Relaxed structures from a DFT study of interstitial Mo inside the layer in free-standing monolayer MoSSe (Janus 2H)

They can include metastable forms and reference structures, such as a clean host or a free molecule. Learned potentials proposed many of the starting structures, and made any amorphous part.

A slab (Mo37S36Se36, charge +2), relaxed in HSE06:
109
Lattice="19.289 0 0 -9.6445 16.7047 0 0 0 19" pbc="T T F"
Se 0 2.259 7.757
Se -7.688 15.576 7.757
Se 7.691 15.577 7.758
Se 3.24 1.871 7.932
Se 6.451 1.87 7.905
Se 9.645 1.866 7.906
Se 12.839 1.87 7.905
Se 16.05 1.871 7.932
Se 8.046 4.646 7.906
Se 11.245 4.646 7.906
Se -1.655 4.743 7.909
Se 1.656 4.743 7.909
Se 4.845 4.653 7.905
Se 14.445 4.653 7.905
Se 6.438 7.421 7.906
Se 9.645 7.416 7.906
Se 12.853 7.421 7.906
Se -3.226 7.451 7.899
Se 0.001 7.461 7.896
Se 3.228 7.451 7.899
Se -4.805 10.186 7.899
Se -1.602 10.212 7.899
Se 1.603 10.212 7.899
Se 4.807 10.186 7.899
Se 8.039 10.185 7.905
Se 11.252 10.185 7.906
Se -6.365 12.901 7.91
Se 6.366 12.901 7.909
Se -3.183 12.976 7.896
Se 0.001 12.988 7.899
Se 3.185 12.976 7.896
Se 9.645 12.965 7.932
Se -4.71 15.768 7.909
Se -1.578 15.775 7.899
Se 1.58 15.775 7.899
Se 4.711 15.769 7.909
Mo 0.002 0.002 8.529
Mo 6.485 0.008 9.594
Mo 9.645 0.006 9.593
Mo 12.805 0.008 9.594
Mo 4.844 2.797 9.594
Mo 8.046 2.794 9.594
Mo 11.244 2.794 9.594
Mo 14.446 2.798 9.595
Mo -1.616 2.881 9.593
Mo 1.617 2.881 9.593
Mo 0.001 5.627 9.586
Mo 3.249 5.613 9.594
Mo 6.442 5.572 9.594
Mo 9.645 5.569 9.595
Mo 12.848 5.572 9.594
Mo 16.041 5.613 9.594
Mo 8.041 8.341 9.594
Mo 11.249 8.341 9.594
Mo -1.609 8.367 9.589
Mo 1.61 8.367 9.589
Mo 4.827 8.351 9.593
Mo 14.463 8.351 9.593
Mo -3.203 11.129 9.589
Mo 0.001 11.138 9.588
Mo 3.205 11.129 9.589
Mo 6.409 11.087 9.594
Mo 9.645 11.113 9.595
Mo 12.881 11.087 9.595
Mo -7.958 13.866 9.593
Mo -4.771 13.893 9.586
Mo -1.594 13.916 9.589
Mo 1.595 13.917 9.589
Mo 4.773 13.893 9.586
Mo 7.959 13.866 9.593
Mo -6.342 16.666 9.593
Mo 6.343 16.666 9.593
Mo 0.001 0.001 10.647
S 3.235 1.868 11.083
S 6.45 1.869 11.114
S 9.645 1.864 11.113
S 12.84 1.869 11.114
S 16.055 1.869 11.083
S 8.045 4.645 11.115
S 11.245 4.645 11.115
S -1.644 4.732 11.101
S 1.645 4.732 11.101
S 4.843 4.653 11.114
S 14.447 4.653 11.114
S 6.436 7.422 11.113
S 9.645 7.417 11.115
S 12.854 7.422 11.113
S -3.222 7.451 11.116
S 0.001 7.458 11.113
S 3.224 7.451 11.116
S -4.803 10.189 11.116
S -1.602 10.212 11.111
S 1.603 10.212 11.11
S 4.805 10.189 11.116
S 8.038 10.186 11.114
S 11.253 10.186 11.114
S -6.369 12.916 11.101
S 6.371 12.916 11.101
S -3.186 12.977 11.113
S 0.001 12.988 11.111
S 3.188 12.977 11.113
S 9.645 12.971 11.083
S -4.725 15.765 11.101
S -1.58 15.772 11.116
S 1.582 15.772 11.116
S 4.726 15.765 11.101
S 0 2.23 11.242
S -7.713 15.591 11.243
S 7.716 15.592 11.242

A slab (Mo37S36Se36, charge +1, net moment 1 μB), relaxed in HSE06:
109
Lattice="19.289 0 0 -9.6445 16.7047 0 0 0 19" pbc="T T F"
Se 0.001 2.229 7.726
Se -7.715 15.59 7.724
Se 7.719 15.592 7.726
Se 3.231 1.866 7.926
Se 6.446 1.866 7.896
Se 9.646 1.863 7.896
Se 12.845 1.866 7.896
Se 16.059 1.866 7.925
Se 4.839 4.649 7.896
Se 8.044 4.644 7.895
Se 11.247 4.644 7.895
Se 14.452 4.65 7.896
Se -1.645 4.725 7.902
Se 1.647 4.725 7.902
Se -3.223 7.446 7.889
Se 3.225 7.446 7.889
Se 6.436 7.421 7.896
Se 9.646 7.418 7.896
Se 12.855 7.421 7.896
Se 0.001 7.456 7.886
Se -4.807 10.19 7.889
Se -1.602 10.211 7.888
Se 1.605 10.212 7.888
Se 4.81 10.19 7.889
Se 8.038 10.19 7.896
Se 11.253 10.19 7.896
Se -6.375 12.917 7.903
Se 6.377 12.918 7.902
Se -3.187 12.977 7.885
Se 0.001 12.988 7.888
Se 3.189 12.978 7.886
Se 9.646 12.974 7.926
Se -4.729 15.768 7.902
Se -1.583 15.774 7.889
Se 1.586 15.774 7.889
Se 4.732 15.768 7.903
Mo 0.003 0.002 8.578
Mo 6.479 0.003 9.583
Mo 9.646 0.002 9.58
Mo 12.813 0.004 9.583
Mo 4.841 2.795 9.583
Mo 8.045 2.791 9.582
Mo 11.246 2.791 9.582
Mo 14.45 2.795 9.583
Mo -1.613 2.87 9.585
Mo 1.615 2.87 9.585
Mo -3.24 5.609 9.584
Mo 0.001 5.623 9.577
Mo 3.243 5.609 9.584
Mo 6.44 5.571 9.582
Mo 9.646 5.568 9.582
Mo 12.851 5.571 9.582
Mo 8.041 8.343 9.582
Mo 11.25 8.343 9.582
Mo -4.822 8.352 9.58
Mo -1.607 8.367 9.577
Mo 1.61 8.367 9.577
Mo 4.825 8.352 9.58
Mo -3.202 11.129 9.576
Mo 0.001 11.137 9.575
Mo 3.205 11.13 9.577
Mo 6.41 11.094 9.584
Mo 9.646 11.116 9.584
Mo 12.882 11.093 9.584
Mo -7.966 13.873 9.585
Mo -4.774 13.894 9.577
Mo -1.594 13.915 9.576
Mo 1.597 13.915 9.576
Mo 4.777 13.894 9.577
Mo 7.968 13.873 9.586
Mo -6.353 16.668 9.585
Mo 6.355 16.669 9.585
Mo 0.003 0.001 10.708
S 3.23 1.865 11.068
S 6.447 1.864 11.101
S 9.646 1.861 11.098
S 12.844 1.865 11.101
S 16.061 1.865 11.068
S 8.044 4.644 11.1
S 11.247 4.644 11.1
S -1.637 4.723 11.092
S 1.639 4.722 11.092
S 4.839 4.651 11.101
S 14.452 4.651 11.101
S -3.219 7.449 11.102
S 3.221 7.449 11.102
S 6.434 7.422 11.099
S 9.646 7.418 11.101
S 12.857 7.422 11.099
S 0.001 7.457 11.101
S -4.803 10.192 11.102
S -1.601 10.212 11.097
S 1.603 10.212 11.097
S 4.805 10.192 11.102
S 8.037 10.19 11.101
S 11.255 10.19 11.101
S -6.373 12.926 11.092
S 6.376 12.926 11.092
S -3.186 12.977 11.101
S 0.001 12.987 11.097
S 3.189 12.977 11.101
S 9.646 12.976 11.068
S -4.736 15.763 11.091
S -1.582 15.77 11.102
S 1.585 15.77 11.102
S 4.739 15.763 11.091
S 0.001 2.231 11.275
S -7.712 15.589 11.276
S 7.716 15.591 11.275

A slab (Mo37S36Se36, charge -1, net moment 1 μB), relaxed in r2SCAN+rVV10:
109
Lattice="19.4219 0 0 -9.7109 16.8198 0 0 0 19" pbc="T T F"
Se -7.744 15.736 7.677
Se 7.726 15.722 7.662
Se 0.001 2.103 7.756
Se 3.255 1.872 7.925
Se 6.489 1.876 7.907
Se 9.709 1.874 7.909
Se 12.929 1.875 7.906
Se 16.166 1.869 7.925
Se -1.643 4.713 7.896
Se 1.64 4.712 7.898
Se 4.865 4.674 7.902
Se 8.095 4.677 7.904
Se 11.323 4.676 7.904
Se 14.553 4.672 7.901
Se -3.242 7.482 7.887
Se -0.003 7.485 7.885
Se 3.237 7.482 7.887
Se 6.475 7.476 7.896
Se 9.709 7.478 7.897
Se 12.942 7.476 7.896
Se -4.839 10.261 7.885
Se -1.614 10.272 7.885
Se 1.607 10.272 7.885
Se 4.832 10.26 7.885
Se 8.09 10.281 7.89
Se 11.325 10.281 7.89
Se -6.413 13.025 7.885
Se 6.404 13.021 7.887
Se -3.206 13.066 7.886
Se -0.004 13.072 7.891
Se 3.198 13.064 7.885
Se 9.708 13.11 7.914
Se -4.766 15.883 7.91
Se -1.598 15.881 7.899
Se 1.59 15.88 7.899
Se 4.757 15.88 7.909
Mo 9.695 16.676 8.605
Mo 6.526 -0.001 9.602
Mo 12.889 -0.001 9.601
Mo 4.874 2.81 9.599
Mo 8.098 2.812 9.599
Mo 11.321 2.812 9.599
Mo 14.545 2.807 9.597
Mo -1.64 2.87 9.594
Mo 1.641 2.87 9.596
Mo -3.251 5.634 9.587
Mo -0.003 5.637 9.582
Mo 3.247 5.635 9.588
Mo 6.479 5.614 9.591
Mo 9.709 5.615 9.593
Mo 12.94 5.613 9.591
Mo -4.853 8.408 9.583
Mo -1.62 8.414 9.58
Mo 1.614 8.414 9.58
Mo 4.847 8.408 9.583
Mo 8.091 8.415 9.584
Mo 11.327 8.415 9.584
Mo -6.448 11.184 9.58
Mo -3.222 11.201 9.58
Mo -0.004 11.204 9.582
Mo 3.215 11.2 9.581
Mo 6.441 11.181 9.581
Mo 9.707 11.222 9.578
Mo -7.995 13.994 9.569
Mo -4.803 13.987 9.583
Mo -1.606 14.004 9.589
Mo 1.598 14.003 9.589
Mo 4.794 13.984 9.582
Mo 7.988 13.994 9.569
Mo -6.389 16.793 9.601
Mo -0.003 16.816 9.598
Mo 6.386 16.786 9.598
Mo 9.698 16.756 10.811
S 3.25 1.871 11.09
S 6.489 1.875 11.124
S 9.709 1.872 11.121
S 12.93 1.874 11.123
S 16.172 1.867 11.086
S -1.641 4.728 11.109
S 1.637 4.73 11.11
S 4.861 4.684 11.114
S 8.094 4.684 11.118
S 11.324 4.684 11.117
S 14.558 4.682 11.112
S -3.239 7.49 11.111
S -0.003 7.491 11.109
S 3.233 7.491 11.112
S 6.473 7.484 11.108
S 9.709 7.487 11.11
S 12.944 7.484 11.108
S -4.839 10.265 11.108
S -1.615 10.271 11.109
S 1.607 10.271 11.109
S 4.831 10.264 11.109
S 8.09 10.286 11.101
S 11.327 10.287 11.1
S -6.42 13.028 11.099
S 6.411 13.025 11.098
S -3.209 13.058 11.116
S -0.004 13.064 11.115
S 3.201 13.057 11.117
S 9.707 13.12 11.05
S -4.77 15.865 11.112
S -1.596 15.869 11.126
S 1.589 15.868 11.126
S 4.762 15.864 11.109
S 0 2.175 11.276
S -7.749 15.705 11.328
S 7.731 15.695 11.338

A slab (Mo37S36Se36, charge -1, net moment 1 μB), relaxed in HSE06:
109
Lattice="19.289 0 0 -9.6445 16.7047 0 0 0 19" pbc="T T F"
Se -7.687 15.625 7.674
Se 7.682 15.622 7.67
Se 0.001 2.095 7.76
Se 3.23 1.86 7.929
Se 6.445 1.864 7.905
Se 9.645 1.862 7.906
Se 12.844 1.863 7.905
Se 16.06 1.859 7.929
Se 4.833 4.642 7.9
Se 8.042 4.645 7.9
Se 11.247 4.645 7.9
Se 14.456 4.641 7.9
Se -1.63 4.679 7.897
Se 1.63 4.679 7.898
Se -3.217 7.432 7.883
Se 0 7.435 7.881
Se 3.217 7.432 7.883
Se 6.433 7.425 7.892
Se 9.644 7.427 7.893
Se 12.856 7.425 7.892
Se -4.803 10.192 7.88
Se -1.6 10.203 7.88
Se 1.6 10.203 7.88
Se 4.803 10.192 7.88
Se 8.038 10.211 7.885
Se 11.251 10.211 7.885
Se -6.367 12.938 7.882
Se 6.365 12.937 7.883
Se -3.182 12.978 7.881
Se 0 12.985 7.887
Se 3.18 12.978 7.881
Se 9.644 13.02 7.912
Se -4.734 15.777 7.91
Se -1.585 15.774 7.895
Se 1.584 15.774 7.896
Se 4.732 15.776 7.911
Mo 9.64 16.564 8.643
Mo 6.484 0.001 9.591
Mo 12.805 0 9.591
Mo 4.842 2.791 9.589
Mo 8.044 2.794 9.588
Mo 11.245 2.794 9.588
Mo 14.447 2.79 9.589
Mo -1.626 2.852 9.59
Mo 1.628 2.852 9.591
Mo -3.228 5.598 9.577
Mo 0 5.601 9.572
Mo 3.227 5.598 9.577
Mo 6.436 5.577 9.579
Mo 9.644 5.577 9.581
Mo 12.853 5.577 9.579
Mo -4.817 8.352 9.57
Mo -1.606 8.358 9.567
Mo 1.605 8.358 9.567
Mo 4.817 8.352 9.57
Mo 8.038 8.359 9.571
Mo 11.251 8.359 9.571
Mo -6.401 11.107 9.567
Mo -3.197 11.126 9.567
Mo 0 11.129 9.568
Mo 3.196 11.126 9.567
Mo 6.401 11.107 9.567
Mo 9.644 11.144 9.565
Mo -7.938 13.9 9.557
Mo -4.767 13.891 9.571
Mo -1.592 13.909 9.576
Mo 1.591 13.909 9.576
Mo 4.765 13.891 9.571
Mo 7.937 13.9 9.558
Mo -6.347 16.676 9.594
Mo 0 16.702 9.586
Mo 6.347 16.674 9.594
Mo 9.641 16.649 10.83
S 9.644 13.031 11.028
S 3.228 1.86 11.073
S 6.447 1.863 11.106
S 9.644 1.86 11.102
S 12.842 1.863 11.107
S 16.062 1.859 11.072
S -1.629 4.702 11.093
S 1.628 4.702 11.093
S 4.83 4.654 11.096
S 8.041 4.653 11.099
S 11.248 4.653 11.099
S 14.459 4.654 11.095
S -3.215 7.442 11.092
S 0 7.443 11.09
S 3.214 7.442 11.092
S 6.431 7.435 11.088
S 9.644 7.437 11.09
S 12.858 7.435 11.088
S -4.802 10.196 11.088
S -1.601 10.203 11.088
S 1.6 10.203 11.088
S 4.802 10.196 11.088
S 8.037 10.217 11.082
S 11.252 10.217 11.081
S -6.372 12.939 11.078
S 6.371 12.938 11.079
S -3.184 12.97 11.097
S -0.001 12.976 11.095
S 3.183 12.969 11.097
S -4.734 15.757 11.093
S -1.582 15.761 11.107
S 1.581 15.761 11.107
S 4.732 15.756 11.093
S 0.001 2.185 11.276
S -7.678 15.584 11.326
S 7.674 15.582 11.33

A slab (Mo37S36Se36, charge -2), relaxed in r2SCAN+rVV10:
109
Lattice="19.4219 0 0 -9.7109 16.8198 0 0 0 19" pbc="T T F"
Se -7.836 15.738 7.499
Se 3.235 7.483 7.741
Se 1.604 10.287 7.74
Se 4.848 10.277 7.741
Se -3.222 13.074 7.746
Se 3.194 1.91 7.816
Se 6.486 1.876 7.786
Se 9.752 1.875 7.826
Se 1.604 4.689 7.843
Se 4.863 4.665 7.776
Se 8.122 4.663 7.793
Se 12.964 7.437 7.825
Se -3.247 7.465 7.823
Se -0.014 7.49 7.782
Se 6.493 7.464 7.759
Se 9.734 7.454 7.793
Se -4.852 10.258 7.773
Se -1.628 10.28 7.757
Se 8.103 10.276 7.776
Se 11.329 10.265 7.785
Se -6.445 13.029 7.75
Se -0.006 13.09 7.757
Se 3.217 13.087 7.782
Se 6.452 13.086 7.843
Se 9.654 13.099 7.816
Se -4.795 15.887 7.751
Se -1.599 15.893 7.774
Se 1.622 15.899 7.823
Se 13.021 1.868 7.925
Se 11.373 4.647 7.852
Se 14.604 4.609 7.925
Se -1.63 4.696 7.89
Se 4.829 15.883 7.891
Se -0.044 1.974 7.987
Se 7.979 15.87 7.987
Se 16.281 1.813 8.109
Mo -9.435 16.66 9.221
Mo 1.621 8.44 9.442
Mo 4.855 8.41 9.431
Mo -0.011 11.219 9.442
Mo 3.212 11.196 9.442
Mo -8.039 13.998 9.417
Mo -4.829 14.001 9.432
Mo -6.431 16.783 9.417
Mo 4.866 2.801 9.476
Mo 8.102 2.801 9.489
Mo 6.486 5.605 9.462
Mo 9.723 5.6 9.501
Mo -0.003 5.703 9.536
Mo 3.264 5.655 9.462
Mo -4.854 8.43 9.497
Mo 8.1 8.401 9.461
Mo 11.336 8.403 9.488
Mo -1.618 8.45 9.477
Mo -6.456 11.193 9.466
Mo -3.234 11.219 9.452
Mo 6.446 11.165 9.462
Mo 9.718 11.205 9.476
Mo -1.622 14.011 9.452
Mo 1.584 13.996 9.477
Mo 4.77 13.97 9.536
Mo -3.21 16.815 9.466
Mo -0.016 16.809 9.498
Mo 11.34 2.792 9.556
Mo 1.639 2.895 9.6
Mo 12.963 5.603 9.556
Mo -3.229 5.672 9.579
Mo 8.023 13.953 9.6
Mo 3.184 16.781 9.579
Mo 14.595 2.786 9.671
Mo -1.572 3.063 9.784
Mo 6.273 16.65 9.784
Mo 18.48 0.543 10.897
S -8.045 15.858 10.944
S 3.27 1.826 10.989
S 6.478 1.862 10.997
S 9.688 1.854 11.034
S 4.869 4.682 10.984
S 8.087 4.674 11.004
S 1.688 4.824 11.03
S 3.25 7.518 10.968
S 6.469 7.478 10.969
S 9.707 7.479 11.004
S 12.95 7.503 11.034
S -3.236 7.571 11.042
S 0.023 7.58 11.014
S 4.825 10.246 10.968
S -4.843 10.304 11
S -1.618 10.315 10.985
S 1.604 10.287 10.968
S 8.091 10.262 10.984
S 11.338 10.279 10.997
S 6.377 12.946 11.03
S 3.158 13.01 11.014
S -6.446 13.072 10.962
S -3.235 13.081 10.975
S -0.031 13.063 10.985
S 9.765 13.075 10.989
S 1.537 15.836 11.042
S -4.833 15.866 10.962
S -1.634 15.862 11
S 12.915 1.84 11.118
S 11.321 4.678 11.057
S 14.575 4.714 11.118
S 16.244 1.835 11.214
S -1.614 4.952 11.186
S 4.615 15.741 11.185
S 0.102 2.516 11.5
S 7.583 15.473 11.501

A slab (Mo37S36Se36), relaxed in r2SCAN+rVV10:
109
Lattice="19.4219 0 0 -9.7109 16.8198 0 0 0 19" pbc="T T F"
Se 0.371 2.08 6.787
Mo -0.622 1.511 8.752
Se 16.246 1.858 8.839
Se 8.114 15.944 8.838
Se 3.141 1.853 8.89
Se 6.437 1.865 8.868
Se 9.704 1.874 8.86
Se 12.972 1.89 8.876
Se 1.557 4.596 8.89
Se 4.82 4.652 8.861
Se 8.079 4.668 8.858
Se 11.333 4.679 8.869
Se 14.588 4.69 8.903
Se 3.215 7.445 8.868
Se -3.228 7.463 8.905
Se -0.004 7.462 8.894
Se 6.464 7.465 8.858
Se 9.711 7.475 8.868
Se 12.953 7.478 8.887
Se -4.853 10.28 8.89
Se -1.618 10.275 8.884
Se 1.619 10.274 8.867
Se 4.857 10.27 8.859
Se 8.101 10.278 8.868
Se 11.334 10.282 8.887
Se -6.48 13.096 8.905
Se -3.239 13.084 8.884
Se 0.004 13.084 8.867
Se 3.25 13.085 8.859
Se 6.504 13.092 8.875
Se 9.738 13.092 8.902
Se -4.869 15.888 8.894
Se -1.622 15.888 8.867
Se 1.627 15.895 8.86
Se 4.868 15.892 8.869
Se -1.598 4.645 8.951
Se -8.105 15.916 8.951
Mo 9.715 0.006 10.55
Mo 8.076 2.802 10.548
Mo 6.455 5.595 10.547
Mo 4.846 8.396 10.548
Mo 3.244 11.214 10.549
Mo 1.631 14.023 10.549
Mo 3.241 0.005 10.604
Mo 6.474 0.001 10.564
Mo 12.959 0.01 10.552
Mo 16.192 0.003 10.578
Mo 1.481 2.724 10.57
Mo 4.815 2.799 10.562
Mo 11.327 2.808 10.553
Mo 14.593 2.813 10.584
Mo -3.233 5.612 10.62
Mo 0.007 5.607 10.604
Mo 3.213 5.573 10.562
Mo 9.701 5.603 10.553
Mo 12.945 5.606 10.575
Mo -4.854 8.412 10.582
Mo -1.613 8.416 10.585
Mo 1.62 8.409 10.564
Mo 8.084 8.403 10.553
Mo 11.324 8.407 10.57
Mo -6.471 11.213 10.582
Mo -3.23 11.217 10.576
Mo 0.009 11.218 10.562
Mo 6.477 11.208 10.552
Mo 9.709 11.211 10.575
Mo -8.086 14.017 10.62
Mo -4.848 14.018 10.586
Mo -1.609 14.021 10.562
Mo 4.87 14.021 10.552
Mo 8.115 14.035 10.583
Mo 17.77 2.831 10.729
Mo 9.718 16.777 10.728
S 3.181 1.886 12.088
S 6.454 1.875 12.077
S 9.702 1.874 12.07
S 12.945 1.882 12.08
S 1.606 4.615 12.088
S 4.838 4.662 12.078
S 8.075 4.667 12.071
S 11.313 4.669 12.083
S 14.553 4.667 12.114
S -3.237 7.497 12.116
S 0.017 7.493 12.107
S 3.233 7.455 12.077
S 6.461 7.463 12.07
S 9.696 7.467 12.081
S 12.94 7.475 12.098
S -4.85 10.282 12.103
S -1.605 10.292 12.097
S 1.632 10.285 12.08
S 4.856 10.269 12.07
S 8.082 10.266 12.082
S 11.325 10.272 12.097
S -6.455 13.071 12.116
S -3.218 13.087 12.097
S 0.017 13.092 12.079
S 3.249 13.084 12.07
S 6.485 13.073 12.079
S 9.7 13.072 12.114
S -4.832 15.891 12.107
S -1.606 15.894 12.08
S 1.626 15.894 12.071
S 4.851 15.882 12.078
S -0.035 1.848 12.213
S 16.136 1.84 12.154
S -1.599 4.744 12.188
S -8.02 15.866 12.188
S 8.044 15.858 12.154

A slab (Mo37S36Se36), relaxed in HSE06:
109
Lattice="19.289 0 0 -9.6445 16.7047 0 0 0 19" pbc="T T F"
Se 0.355 2.056 6.792
Mo -0.613 1.505 8.761
Se 3.122 1.837 8.911
Se 16.131 1.847 8.86
Se 6.394 1.851 8.894
Se 9.638 1.861 8.887
Se 12.882 1.878 8.9
Se 1.545 4.569 8.91
Se 4.789 4.621 8.884
Se 8.025 4.636 8.884
Se 11.255 4.648 8.895
Se 14.487 4.662 8.926
Se -3.207 7.415 8.931
Se -0.004 7.414 8.919
Se 3.193 7.395 8.893
Se 6.42 7.415 8.884
Se 9.645 7.424 8.895
Se 12.864 7.428 8.914
Se -4.819 10.21 8.918
Se -1.607 10.206 8.912
Se 1.608 10.205 8.894
Se 4.824 10.2 8.886
Se 8.046 10.207 8.895
Se 11.258 10.211 8.914
Se -6.433 13.004 8.932
Se -3.216 12.994 8.912
Se 0.005 12.995 8.895
Se 3.227 12.995 8.886
Se 6.46 13.001 8.899
Se 9.674 12.999 8.926
Se -4.832 15.777 8.92
Se -1.61 15.779 8.895
Se 1.616 15.786 8.886
Se 4.835 15.784 8.892
Se 8.059 15.832 8.858
Se -1.59 4.621 8.972
Se -8.044 15.799 8.972
Mo 3.219 0.004 10.619
Mo 6.43 0.001 10.583
Mo 9.65 0.006 10.569
Mo 12.872 0.011 10.568
Mo 16.084 0.005 10.589
Mo 1.469 2.704 10.577
Mo 4.781 2.781 10.576
Mo 8.021 2.783 10.566
Mo 11.25 2.789 10.57
Mo 14.494 2.797 10.598
Mo 3.192 5.534 10.576
Mo -3.213 5.576 10.635
Mo 0.006 5.57 10.618
Mo 6.411 5.557 10.564
Mo 9.635 5.565 10.572
Mo 12.856 5.568 10.593
Mo 4.813 8.338 10.566
Mo 8.029 8.345 10.572
Mo 11.247 8.349 10.589
Mo -4.821 8.356 10.602
Mo -1.602 8.358 10.604
Mo 1.609 8.352 10.582
Mo -6.426 11.136 10.602
Mo -3.208 11.14 10.596
Mo 0.01 11.142 10.581
Mo 3.223 11.137 10.568
Mo 6.434 11.132 10.57
Mo 9.643 11.133 10.593
Mo -8.029 13.917 10.636
Mo -4.814 13.922 10.605
Mo -1.598 13.926 10.582
Mo 1.621 13.928 10.568
Mo 4.838 13.926 10.568
Mo 8.062 13.938 10.597
Mo 17.645 2.813 10.734
Mo 9.652 16.66 10.732
S 3.154 1.875 12.091
S 6.408 1.864 12.086
S 9.636 1.862 12.082
S 12.86 1.87 12.088
S 1.593 4.578 12.091
S 4.804 4.63 12.087
S 8.019 4.636 12.082
S 11.236 4.637 12.094
S 14.453 4.635 12.122
S -3.214 7.446 12.128
S 0.017 7.44 12.116
S 3.211 7.402 12.086
S 6.417 7.411 12.081
S 9.63 7.416 12.093
S 12.851 7.423 12.109
S -4.816 10.212 12.116
S -1.593 10.221 12.11
S 1.622 10.214 12.091
S 4.823 10.198 12.081
S 8.026 10.196 12.094
S 11.247 10.201 12.109
S -6.41 12.981 12.128
S -3.196 12.998 12.11
S 0.018 13.002 12.092
S 3.229 12.996 12.081
S 6.443 12.986 12.087
S 9.633 12.983 12.122
S -4.8 15.783 12.117
S -1.595 15.786 12.092
S 1.618 15.786 12.081
S 4.822 15.776 12.085
S -0.037 1.834 12.208
S 16.027 1.829 12.159
S -1.588 4.71 12.194
S 7.992 15.75 12.159
S -7.968 15.759 12.194

A slab (Mo37S36Se36, charge +1, net moment 1 μB), relaxed in HSE06:
109
Lattice="19.289 0 0 -9.6445 16.7047 0 0 0 19" pbc="T T F"
Se -1.611 4.857 7.828
Se -3.196 12.982 7.847
Se -7.816 15.649 7.758
Se 4.633 15.672 7.829
Se 3.224 1.862 7.916
Se 6.441 1.868 7.873
Se 9.639 1.866 7.874
Se 12.856 1.857 7.923
Se 4.827 4.645 7.889
Se 8.038 4.647 7.872
Se 11.248 4.642 7.887
Se 14.464 4.643 7.922
Se 1.611 4.658 7.927
Se 3.227 7.429 7.877
Se 6.435 7.421 7.875
Se 9.639 7.42 7.872
Se 12.848 7.424 7.874
Se -3.236 7.484 7.874
Se 0.024 7.488 7.875
Se -4.815 10.203 7.851
Se -1.604 10.222 7.852
Se 1.607 10.209 7.859
Se 4.824 10.196 7.877
Se 8.035 10.202 7.889
Se 11.248 10.192 7.872
Se -6.379 12.927 7.861
Se 3.172 12.94 7.876
Se -0.009 12.984 7.852
Se 6.416 12.981 7.928
Se 9.644 12.981 7.916
Se -4.74 15.766 7.861
Se -1.599 15.773 7.852
Se 1.546 15.766 7.875
Se 16.089 1.848 8.03
Se -0.005 1.917 8.014
Se 7.982 15.751 8.015
Mo -3.207 11.137 9.54
Mo -0.005 11.14 9.544
Mo -4.78 13.896 9.543
Mo -1.604 13.914 9.54
Mo 1.673 2.825 9.635
Mo 4.845 2.783 9.573
Mo 8.039 2.794 9.559
Mo 11.232 2.784 9.575
Mo 14.413 2.815 9.634
Mo 3.228 5.595 9.578
Mo 6.438 5.572 9.563
Mo 9.638 5.572 9.561
Mo 12.85 5.586 9.574
Mo -3.229 5.672 9.59
Mo 0.004 5.68 9.592
Mo 4.829 8.348 9.563
Mo 8.038 8.344 9.563
Mo 11.245 8.345 9.559
Mo -4.837 8.383 9.556
Mo -1.606 8.399 9.555
Mo 1.624 8.386 9.561
Mo -6.403 11.099 9.552
Mo 3.195 11.106 9.562
Mo 6.414 11.112 9.578
Mo 9.657 11.117 9.573
Mo -7.946 13.841 9.57
Mo 8.035 13.844 9.635
Mo 1.569 13.897 9.555
Mo 4.728 13.862 9.593
Mo -9.126 16.403 9.598
Mo -6.316 16.665 9.57
Mo -3.169 16.701 9.552
Mo -0.033 16.702 9.557
Mo 3.119 16.666 9.591
Mo 17.748 0.891 9.72
Mo -1.597 3.29 9.662
Mo 5.998 16.443 9.663
S 3.272 1.845 11.101
S 6.455 1.853 11.079
S 9.623 1.856 11.081
S 12.804 1.854 11.107
S 4.841 4.65 11.084
S 8.038 4.645 11.08
S 1.633 4.703 11.107
S 11.234 4.65 11.083
S 14.441 4.689 11.107
S 3.227 7.447 11.087
S 6.436 7.421 11.081
S 9.641 7.421 11.08
S 12.849 7.443 11.081
S -3.237 7.521 11.09
S 0.02 7.525 11.094
S -4.805 10.215 11.075
S -1.608 10.236 11.072
S 1.592 10.218 11.081
S 4.809 10.186 11.087
S 8.038 10.187 11.084
S 11.267 10.188 11.078
S -6.353 12.92 11.078
S 3.139 12.925 11.094
S 6.389 12.939 11.107
S 9.683 12.948 11.101
S -3.192 12.98 11.065
S -0.024 12.979 11.072
S -4.722 15.746 11.078
S 1.513 15.747 11.09
S -1.604 15.759 11.076
S 16.043 1.874 11.169
S -0.028 2.04 11.183
S -1.621 4.957 11.241
S -7.758 15.615 11.224
S 4.542 15.63 11.242
S 7.867 15.71 11.183
